Relaxed surfaces of Bi2InO6 (P321)

Miller indices refer to the conventional cell with roughly a = 9.5 Å, c = 4.9 Å. A slab's termination, or an adsorbate's site, needn't be the most stable one. Unless it was free, the lattice is the bulk crystal's, which may come from another functional.

A (01-11) slab with Bi5O4 beyond the crystal's formula (23 Bi, 9 In and 58 O atoms), relaxed in r2SCAN:
90
Lattice="9.3925 0 0 -4.6962 9.4736 0 0 0 31.1392" pbc="T T F"
Bi 7.257 1.443 8.414
Bi -3.403 6.896 8.873
O 5.002 8.81 9.019
O 1.848 8.938 8.987
O 5.966 2.809 9.138
O -1.706 8.26 9.064
Bi 2.376 0.853 9.212
O 0.633 3.153 9.476
O 3.886 6.549 10.031
Bi 1.64 4.851 10.082
O 4.214 0.904 10.296
O 7.96 1.186 10.417
In 0.014 8.337 10.439
O -0.029 6.16 10.534
Bi 3.43 8.537 10.452
O -2.97 6.024 10.702
O 1.454 0.913 11.063
Bi 5.636 2.433 11.294
In -0.061 2.472 11.416
O 1.783 8.2 11.649
O 4.127 3.94 11.671
O -1.679 3.771 11.759
O 1.368 3.951 11.989
In 4.72 6.003 12.039
O -1.463 8.05 12.103
O 4.749 8.197 12.108
Bi -1.417 5.798 12.187
Bi -2.968 9.392 12.899
O 0.132 1.436 13.274
O 3.113 1.537 13.316
O 3.141 5.786 13.428
O 6.304 5.805 13.423
O 6.379 1.446 13.525
Bi 2.824 3.713 13.492
O 0.051 5.901 13.615
Bi 1.729 7.547 14.002
O 4.499 3.477 14.693
Bi 8.011 1.57 14.775
O -3.026 8.573 14.795
O -0.031 8.709 14.829
O 3.296 8.913 14.788
In 4.728 1.371 14.852
O -1.562 3.639 14.977
O 1.54 3.539 15.111
In 0.006 4.979 15.57
Bi 6.027 4.979 15.57
O 1.54 6.419 16.028
O -1.562 6.32 16.162
O -0.031 1.249 16.31
O 6.366 1.385 16.344
In 4.728 8.587 16.287
O 3.296 1.045 16.351
O 4.499 6.481 16.447
Bi -1.382 8.389 16.364
Bi 1.729 2.411 17.137
O 0.051 4.057 17.524
Bi 2.824 6.246 17.647
O -3.013 8.513 17.614
O 3.141 4.172 17.712
O 6.304 4.153 17.717
O 3.113 8.421 17.823
O 0.132 8.522 17.866
Bi 6.424 0.566 18.24
O 4.749 1.761 19.031
O 7.93 1.908 19.036
Bi -1.417 4.16 18.952
In 4.72 3.955 19.101
O 1.368 6.007 19.15
O -1.679 6.187 19.38
O 1.783 1.759 19.49
O 4.127 6.018 19.468
In -0.061 7.486 19.723
Bi 5.636 7.526 19.846
O 1.454 9.046 20.076
O 6.422 3.935 20.437
O -0.029 3.799 20.605
Bi 3.43 1.421 20.688
In 0.014 1.621 20.7
O -1.432 8.773 20.722
O 4.214 9.055 20.844
O 3.886 3.409 21.108
Bi 1.64 5.107 21.057
O 0.633 6.805 21.664
Bi 2.376 9.105 21.927
O -3.427 7.15 22.001
O 5.002 1.148 22.12
O 7.686 1.698 22.075
O 1.848 1.02 22.152
Bi 5.989 3.063 22.266
Bi -2.136 8.515 22.725

A (01-11) slab with Bi5O2 beyond the crystal's formula (23 Bi, 9 In and 56 O atoms), relaxed in r2SCAN:
88
Lattice="9.3925 0 0 -4.6962 9.4736 0 0 0 31.1392" pbc="T T F"
Bi 6.382 0.892 8.434
O 1.908 8.346 8.686
Bi 5.995 6.635 8.816
O 5.035 8.626 8.83
Bi 2.082 0.593 8.91
O -1.751 8.068 8.958
O 0.684 3.001 9.322
O 4.639 0.71 9.522
O 3.983 6.375 9.892
Bi 1.708 4.68 9.968
O 7.798 1.007 10.068
In -0.01 8.08 10.241
Bi 3.44 8.355 10.314
O 0.006 5.892 10.362
O 6.468 5.786 10.648
O 1.605 0.807 10.853
In 0.039 2.273 11.212
O 1.744 8.128 11.442
Bi 5.949 2.518 11.553
O -1.572 3.62 11.716
O 1.483 3.777 11.862
O 4.378 3.887 11.903
O -1.237 7.831 11.94
O 4.677 8.108 11.931
In 4.778 5.98 12.045
Bi -1.307 5.734 12.137
Bi -2.88 9.302 12.96
O 0.045 1.405 13.117
O 6.295 1.537 13.342
O 3.178 1.624 13.319
O 3.109 5.774 13.344
O 6.411 5.798 13.376
Bi 2.845 3.706 13.526
O 0.149 5.785 13.571
Bi 1.71 7.563 13.955
Bi 8.051 1.602 14.702
O 3.318 8.948 14.685
O 4.471 3.53 14.834
O -0.02 8.731 14.848
In 4.702 1.405 14.873
O -1.481 3.659 14.868
O -2.948 8.462 15.076
O 1.553 3.499 15.158
In 0.047 4.979 15.57
Bi 6.058 4.979 15.57
O 1.553 6.46 15.982
O 6.444 1.496 16.063
O -0.02 1.228 16.291
O -1.481 6.299 16.271
O 4.471 6.428 16.306
In 4.702 8.553 16.266
Bi -1.342 8.356 16.437
O 3.318 1.01 16.454
Bi 1.71 2.395 17.184
O 0.149 4.173 17.569
Bi 2.845 6.253 17.613
O 3.109 4.184 17.795
O 6.411 4.16 17.763
O 3.178 8.334 17.82
O -3.097 8.421 17.797
O 0.045 8.553 18.023
Bi 6.513 0.657 18.179
Bi -1.307 4.225 19.002
In 4.778 3.978 19.095
O 4.677 1.85 19.209
O 8.156 2.127 19.199
O 4.378 6.072 19.236
O 1.483 6.181 19.277
O -1.572 6.338 19.423
Bi -3.443 7.44 19.586
O 1.744 1.831 19.697
In 0.039 7.686 19.927
O 1.605 9.151 20.286
O 6.468 4.173 20.491
Bi 3.44 1.603 20.825
O 0.006 4.066 20.777
In -0.01 1.879 20.898
O -1.594 8.951 21.071
O 3.983 3.584 21.247
Bi 1.708 5.279 21.171
O 4.639 9.248 21.617
O 0.684 6.957 21.817
O 7.641 1.89 22.181
Bi 2.082 9.366 22.229
O 5.035 1.332 22.31
Bi 5.995 3.323 22.323
O 1.908 1.613 22.453
Bi -3.011 9.066 22.705

A (0001) slab (18 Bi, 9 In and 54 O atoms), relaxed in r2SCAN with the first 36 atoms held:
81
Lattice="9.3925 0 0 -4.6962 8.1341 0 0 0 28.891" pbc="T T F"
O -0.112 1.81 11.948
O 3.185 7.133 11.948
O -3.073 7.326 11.948
O 3.111 1.774 12.114
O 6.301 1.807 12.114
O 1.462 4.314 12.086
O 4.677 4.553 12.114
O -1.691 4.711 12.086
O 0.229 7.244 12.086
Bi 6.543 0 13.228
Bi 1.425 2.467 13.228
In 4.696 2.711 13.242
In 0 5.423 13.213
Bi -3.272 5.667 13.228
O -0.019 3.581 14.341
O 1.604 6.327 14.341
O -1.586 6.36 14.341
O 4.925 0.891 14.369
O 3.005 3.424 14.369
O 6.159 3.82 14.369
O 1.623 0.808 14.507
O 7.881 1.002 14.507
O 4.585 6.324 14.507
In 0 0 15.656
Bi 3.4 0 15.656
Bi -1.7 2.945 15.656
Bi 2.996 5.189 15.656
O -0.112 1.81 16.805
O 3.185 7.133 16.805
O -3.073 7.326 16.805
O 1.462 4.314 16.943
O -1.691 4.711 16.943
O 0.229 7.244 16.943
O 3.111 1.774 16.97
O 6.301 1.807 16.97
O 4.677 4.553 16.97
O 1.017 3.915 7.144
O -1.814 5.295 7.144
O 0.797 7.057 7.144
O 3.005 1.741 7.418
O 6.382 1.732 7.418
O 4.701 4.661 7.418
In 4.696 2.711 8.113
In 0 5.423 8.149
Bi 6.387 0.055 8.509
Bi 1.551 2.576 8.509
Bi 6.152 5.503 8.509
O 4.814 0.921 9.619
O 3.087 3.505 9.619
O -0.113 3.581 9.563
O 6.188 3.709 9.619
O 1.651 6.246 9.563
O -1.538 6.441 9.563
O 1.614 0.817 9.712
O 7.878 0.989 9.712
O 4.597 6.328 9.712
In 0 0 10.816
Bi -1.682 2.927 10.827
Bi 3.002 5.215 10.827
Bi -1.321 8.127 10.827
In 0 5.423 18.044
Bi 6.582 0.034 18.133
Bi 1.434 2.417 18.133
In 4.696 2.711 18.129
Bi 6.072 5.684 18.133
O 5.065 0.928 19.221
O 2.967 3.283 19.221
O 0.026 3.602 19.219
O 6.056 3.923 19.221
O -1.59 6.311 19.219
O 1.564 6.355 19.219
O 1.543 0.759 19.424
O 7.964 0.957 19.424
O 4.582 6.418 19.424
Bi -1.54 2.826 20.488
Bi 3.019 5.387 20.488
Bi -1.479 8.055 20.488
In 0 0 20.958
O -0.223 1.907 21.73
O 3.156 6.988 21.73
O -2.933 7.373 21.73

A (10-10) slab (12 Bi, 6 In and 36 O atoms), relaxed in r2SCAN:
54
Lattice="4.8565 0 0 0 9.3925 0 0 0 30.2339" pbc="T T F"
O 3.414 7.978 7.326
O 2.934 1.781 7.415
O 3.368 4.716 7.539
Bi 4.566 6.433 8.028
In 2.432 0.02 8.364
Bi 2.452 3.292 8.651
O 1.062 4.639 9.25
O 1.284 7.881 9.336
O 1.146 1.531 9.368
O 3.689 6.231 10.063
O 3.545 9.278 10.246
O 3.658 2.999 10.354
In 4.834 4.685 11.034
Bi 2.385 7.576 11.037
Bi 4.855 1.293 11.091
O 1.094 3.029 11.901
O 1.126 6.204 12.043
O 1.197 9.2 12.017
O 3.587 1.545 12.834
O 3.691 4.788 12.849
O 3.484 7.774 12.838
Bi 2.434 3.247 13.516
In 2.409 9.377 13.78
Bi 4.855 6.381 13.974
O 1.319 1.686 14.499
O 1.311 4.696 14.62
O 1.264 7.919 14.885
O 3.593 3.222 15.349
O 3.546 -0.001 15.614
O 3.537 6.383 15.735
Bi 0.002 1.685 16.26
In 2.448 4.68 16.454
Bi 2.422 7.944 16.718
O 1.166 0.091 17.385
O 1.372 3.078 17.396
O 1.269 6.241 17.399
O 3.73 1.508 18.191
O 3.659 4.503 18.217
O 3.762 7.725 18.333
Bi 0.002 5.989 19.143
Bi 2.471 2.88 19.197
In 0.023 9.382 19.2
O 1.198 7.695 19.88
O 1.311 4.582 19.988
O 1.167 1.535 20.171
O 3.572 3.184 20.898
O 3.711 6.227 20.866
O 3.794 9.336 20.983
Bi 2.404 7.988 21.583
In 2.425 4.717 21.87
Bi 0.29 1.737 22.206
O 1.489 0.02 22.695
O 1.922 6.477 22.819
O 1.443 3.282 22.908

A (11-21) slab (24 Bi, 12 In and 72 O atoms), relaxed in r2SCAN with the first 43 atoms held:
108
Lattice="10.5737 0 0 -1.941 10.3941 0 0 0 27.8048" pbc="T T F"
O 1.415 2.969 11.512
O 3.55 10.253 11.493
O 7.828 6.597 11.614
Bi 7.482 4.399 11.701
Bi 2.951 8.162 11.701
Bi 0.72 0.867 11.991
O 6.621 2.367 11.995
O 2.591 5.952 12.044
O 8.77 9.165 12.192
Bi 4.611 1.69 12.259
Bi 0.815 4.843 12.259
O 9.427 3.978 12.602
O 4.89 7.455 12.635
Bi 6.842 8.238 12.563
O 2.817 0.616 12.697
In 4.461 5.371 12.923
O -0.098 6.634 13.079
O 6.071 10.138 13.162
O 3.834 3.352 13.291
O 6.431 4.91 13.641
O 2.319 8.396 13.823
O -0.051 1.333 13.982
O 5.169 0.865 14.188
O 1.111 4.114 14.245
O 7.606 7.59 14.414
In 9.741 3.241 14.6
In 1.412 10.187 14.621
O 7.722 2.545 14.869
O 3.646 5.655 14.888
O -0.515 9.283 14.99
Bi 7.122 0.454 15.076
Bi -0.862 7.085 15.076
Bi 2.951 3.553 15.367
O 8.851 5.052 15.371
O 4.821 8.638 15.42
O 2.368 1.457 15.568
Bi 6.842 4.376 15.635
Bi 3.046 7.529 15.635
Bi 0.44 0.529 15.939
O 1.084 6.664 15.978
O 7.12 10.14 16.011
O 5.048 3.301 16.073
In 6.692 8.057 16.299
O 4.169 6.255 7.313
O -0.975 5.539 7.396
O 5.546 9.01 7.592
O 1.468 7.316 7.923
O 2.999 1.379 7.977
In 3.655 8.116 7.964
O 9.999 0.034 8.168
O 5.981 4.045 8.203
In 7.843 5.071 8.248
Bi 5.22 1.531 8.303
O 0.571 3.429 8.491
Bi 0.816 5.478 8.452
O 2.721 9.829 8.498
Bi 0.505 9.645 8.678
Bi 9.244 1.912 8.829
Bi 7.141 8.677 8.767
O 6.648 6.615 8.878
Bi 4.745 5.479 9.099
O 7.271 1.157 9.264
O 2.803 4.661 9.255
O -1.502 8.088 9.258
In 2.268 2.619 9.493
O 8.364 3.939 9.914
O 3.907 7.356 9.945
O 1.572 0.66 10.123
O 4.29 2.156 10.221
O 0.122 5.735 10.428
O 1.081 8.563 10.731
O 6.327 9.04 10.651
O 9.512 1.372 10.917
O 5.441 4.886 11.04
In -0.779 7.558 11.19
In 7.52 0.575 11.255
O 2.135 9.369 16.491
O -0.347 2.419 16.551
O 6.07 6.031 16.708
O 8.673 7.6 16.957
O 6.631 0.701 17.255
O 2.146 4.03 17.271
O 7.398 3.552 17.508
O 3.375 6.829 17.555
O -0.65 10.258 17.706
In 5.638 2.426 17.953
In 1.479 6.007 18.098
O 3.716 1.541 18.213
O 5.974 8.3 18.275
Bi 9.35 3.069 18.495
O -0.518 5.328 18.517
Bi 1.437 9.764 18.516
Bi 5.333 6.149 18.79
O 0.553 7.802 18.785
Bi 9.02 7.106 18.95
O 9.165 0.855 18.981
Bi 5.313 10.107 19.022
Bi 2.695 3.195 19.129
O 4.703 3.903 19.096
O 3.289 9.471 19.346
O 7.397 5.969 19.425
O 0.825 2.369 19.511
In 0.485 0.21 19.642
O 2.235 5.031 19.831
O 6.598 1.817 20.043
O 8.457 8.671 20.088
O 2.466 0.032 20.216
O 7.524 2.678 20.326

A (20-21) slab (24 Bi, 12 In and 72 O atoms), relaxed in r2SCAN with the first 40 atoms held:
108
Lattice="9.3925 0 0 4.6962 12.6691 0 0 0 26.4355" pbc="T T F"
Bi 7.692 1.833 11.249
O 9.281 9.489 11.459
O 6.159 12.636 11.472
O 6.301 9.615 11.568
O 12.503 9.593 11.593
In 4.696 11.06 11.599
O 9.373 12.461 11.638
Bi 10.817 10.892 11.776
O 12.397 12.381 11.776
Bi 3.4 7.447 12.109
In 9.392 7.447 12.109
O 3.005 2.512 12.442
Bi 10.817 4.001 12.442
O 9.373 2.432 12.58
In 4.696 3.833 12.619
O 3.111 5.3 12.625
O 6.159 2.258 12.746
O 6.301 5.279 12.65
O 9.281 5.404 12.759
Bi 2.996 0.392 12.969
O 11.016 7.808 13.466
O 7.881 7.684 13.614
O 4.925 7.862 13.618
Bi 6.543 9.308 13.668
O 4.925 10.755 13.718
O 7.881 10.932 13.722
O 11.016 10.808 13.87
Bi 7.692 5.556 14.367
O 4.585 0.543 14.577
O 1.462 3.69 14.59
O 7.807 0.648 14.711
O 1.604 0.669 14.686
In 9.392 2.115 14.717
O 4.677 3.515 14.756
Bi 6.121 1.947 14.894
O 7.701 3.435 14.894
In 9.392 11.17 15.227
Bi 12.793 11.17 15.227
O 3.005 6.235 15.56
Bi 10.817 7.724 15.56
O 1.623 1.652 7.353
O 7.918 3.386 7.429
O 5.597 0.065 7.548
O 8.225 0.463 7.484
O 4.879 2.956 7.561
Bi 6.671 1.858 7.696
O 1.675 2.924 7.672
Bi 12.241 11.218 8.038
O 9.536 5.729 8.15
O 12.347 8.381 8.155
O 3.179 5.716 8.456
O 6.129 8.899 8.548
O 6.173 5.82 8.607
In 4.741 7.331 8.555
O 9.422 8.706 8.632
Bi 10.823 7.126 8.73
In 9.306 3.816 8.932
Bi 3.515 3.628 9.008
Bi 1.342 0.315 9.319
O 7.682 11.332 9.263
In 4.648 0.015 9.459
O 4.552 11.413 9.46
O 3.195 1.541 9.664
O 10.883 11.191 9.703
O 6.291 1.535 9.755
O 9.223 1.784 9.806
Bi 7.704 9.238 9.769
O 1.62 4.033 10.309
O 7.845 3.943 10.522
O 4.885 4.076 10.535
Bi 6.51 5.57 10.565
O 7.89 7.19 10.632
O 4.831 7.061 10.695
O 11.087 7.097 10.81
O 9.42 6.19 15.647
In 4.722 7.56 15.79
O 6.361 8.992 15.805
O 12.497 9.048 15.778
O 9.291 9.156 15.938
O 6.122 5.982 16.108
Bi 2.934 4.138 16.178
O 11.035 11.556 16.575
O 4.888 11.508 16.659
Bi 1.796 0.305 16.787
O 9.608 1.83 16.774
O 3.124 1.925 16.827
O 7.948 11.423 16.807
O 6.491 1.881 17.08
Bi 7.764 9.29 17.572
O 10.995 4.408 17.723
In 9.427 5.749 17.7
O 10.802 7.431 17.734
O 4.511 4.07 17.814
O 4.481 7.341 17.924
O 7.886 7.241 18.14
In 4.687 2.038 18.161
O 7.962 4.343 18.165
Bi 6.108 5.689 18.178
Bi 8.279 2.141 18.315
Bi 10.782 11.448 18.626
O 1.313 0.175 18.764
In 4.781 11.112 18.752
O 6.235 9.647 18.878
O 9.42 9.927 18.875
O 12.402 9.876 18.962
Bi 2.895 7.791 19.136
O 12.526 12.488 19.065
O 4.954 0.394 19.291

A (11-20) slab (18 Bi, 9 In and 54 O atoms), relaxed in r2SCAN with the first 27 atoms held:
81
Lattice="4.8565 0 0 0 16.2683 0 0 0 27.3645" pbc="T T F"
O 1.149 6.324 11.926
O 3.708 9.944 11.926
In 2.413 2.711 12.038
O 3.542 4.553 12.019
In 0 8.134 12.038
O 1.315 11.715 12.019
In 2.443 13.557 12.038
O 1.287 0.891 12.267
O 3.569 15.378 12.267
O 1.287 3.82 13.5
Bi 2.428 5.667 13.462
Bi 2.428 10.601 13.462
O 3.569 12.448 13.5
O 3.542 1.807 13.642
O 1.315 14.461 13.642
O 3.708 7.326 13.661
O 1.149 8.942 13.661
Bi 2.428 0 13.885
Bi 0 2.945 15.034
O 3.569 4.711 15.043
O 1.287 11.558 15.043
Bi 0 13.323 15.034
O 1.315 6.36 15.149
O 3.542 9.908 15.149
O 1.149 1.002 15.223
O 3.708 15.267 15.223
Bi 0 8.134 15.438
O 3.494 1.435 7.162
O 1.362 14.833 7.162
O 1.591 3.571 7.281
O 3.265 12.697 7.281
In 0 0 7.48
O 3.391 7.094 7.546
O 1.466 9.174 7.546
In 2.445 5.35 7.608
In 2.411 10.919 7.608
Bi 2.534 2.405 8.708
Bi 2.322 13.863 8.708
O 3.748 4.254 8.898
O 1.108 12.014 8.898
O 1.203 6.31 9.048
O 3.653 9.958 9.048
O 1.075 0.925 9.059
Bi 2.428 8.134 9.083
O 3.781 15.343 9.059
O 1.324 3.517 10.37
Bi 0.021 5.19 10.412
Bi 4.836 11.078 10.412
O 3.533 12.751 10.37
O 3.528 1.742 10.476
O 3.69 7.1 10.537
O 1.167 9.168 10.537
O 1.328 14.526 10.476
Bi 0 0 10.786
O 3.706 1.845 16.555
O 1.334 3.548 16.611
O 3.523 12.72 16.611
O 1.15 14.424 16.555
In 0 0 16.709
In 2.42 5.412 16.738
In 2.437 10.856 16.738
O 3.564 7.263 16.855
O 1.293 9.005 16.855
O 3.677 4.362 18.054
O 1.18 11.907 18.054
Bi 2.458 2.509 18.235
O 1.208 6.364 18.196
O 3.648 9.904 18.196
Bi 2.399 13.76 18.235
O 1.126 0.819 18.3
O 3.731 15.449 18.3
Bi 2.428 8.134 18.582
O 1.364 3.596 19.564
Bi 4.85 5.246 19.576
Bi 0.006 11.022 19.576
O 3.492 12.673 19.564
O 3.54 1.708 19.736
O 1.316 14.56 19.736
O 3.555 7.029 19.828
O 1.301 9.239 19.828
Bi 0 0 19.939

A (12-31) slab (24 Bi, 12 In and 72 O atoms), relaxed in r2SCAN with the first 47 atoms held:
108
Lattice="10.5737 0 0 -0.2895 13.5084 0 0 0 25.8531" pbc="T T F"
O 8.964 0.363 10.776
In 3.05 1.822 10.787
O 5.198 4.992 10.794
O 1.723 9.328 10.83
O 0.622 12.205 10.934
In 6.113 6.888 11.212
Bi 9.853 2.294 11.436
O 6.928 8.86 11.445
Bi 5.963 3.158 11.489
O -0.088 4.422 11.616
In 9.176 11.955 11.637
O 3.295 13.428 11.659
O 7.983 6.025 11.816
O 4.509 10.649 11.782
O 1.233 1.417 11.87
Bi 5.392 12.729 11.929
O 6.453 1.223 12.343
O 4.034 2.812 12.426
O 9.49 9.976 12.425
O 2.746 5.612 12.472
O 0.098 7.077 12.47
O 7.232 11.622 12.519
Bi 1.501 13.018 12.745
Bi 0.862 9.086 12.87
O 5.684 6.654 13.303
Bi 7.528 9.655 13.299
O 1.913 11.039 13.33
O 6.733 3.807 13.373
In 0.819 5.266 13.385
O 2.968 8.436 13.392
O 10.066 12.772 13.428
O 9.254 2.141 13.532
In 3.882 10.332 13.81
Bi 7.623 5.739 14.034
O 4.697 12.304 14.043
Bi 3.732 6.602 14.087
In 7.235 1.89 14.235
O 8.255 7.866 14.213
O 1.354 3.364 14.257
O 2.568 0.584 14.379
O 5.752 9.469 14.413
Bi 3.451 2.665 14.527
O 9.576 4.861 14.468
O 4.222 4.667 14.941
O 1.804 6.256 15.024
O 7.259 13.42 15.023
O 0.515 9.056 15.069
O 4.836 0.259 7.231
O 3.571 2.871 7.253
O 7.033 11.994 7.523
O 6.464 3.773 7.695
Bi 5.361 2.097 7.825
Bi 1.584 2.583 8.049
O 10.071 13.301 8.092
O 7.6 1.443 8.152
O 0.42 10.523 8.212
In 5.073 12.063 8.284
O 2.837 8.522 8.514
In 8.294 3.423 8.689
Bi 8.101 13.138 8.812
O 9.051 5.319 8.857
Bi 1.137 12.274 8.918
O 2.251 0.765 8.997
In 0.826 8.638 9.04
O 5.462 10.083 9.023
O 3.137 11.529 9.08
O 6.72 7.377 9.248
O 10.171 2.552 9.381
Bi 7.537 9.239 9.387
O 1.03 6.554 9.731
O 2.322 3.501 9.782
O 9.467 8.19 9.767
O 8.493 11.24 9.795
O 5.015 2.087 9.925
O 6.012 12.914 9.986
Bi 3.738 9.515 10.062
Bi 3.044 5.738 10.292
Bi 9.719 6.165 10.567
O 7.888 3.156 10.754
O 4.159 7.647 10.893
O 8.424 10.485 14.994
O 5.29 1.59 15.063
Bi 10.189 2.994 15.515
Bi 9.374 12.51 15.524
O 8.249 2.68 15.948
O 6.899 5.498 15.947
O 4.422 7.275 15.89
O 3.408 10.218 15.913
Bi 5.356 13.033 15.865
O 0.175 1.047 16.142
In 9.123 8.779 16.101
O 1.035 12.041 16.203
In 2.223 0.423 16.467
O 2.896 2.42 16.452
Bi 5.46 9.287 16.618
Bi 1.469 9.994 16.647
O 6.113 11.367 16.762
In 4.568 5.407 16.932
O 9.873 6.955 16.896
O 0.207 4.29 17.012
Bi 1.179 6.222 16.992
O 7.392 8.147 17.149
O 3.768 13.145 17.1
O 10.145 10.11 17.397
O 1.97 8.177 17.526
Bi 7.753 6.118 17.809
O 2.744 5.429 17.932
O 5.831 5.669 18.439
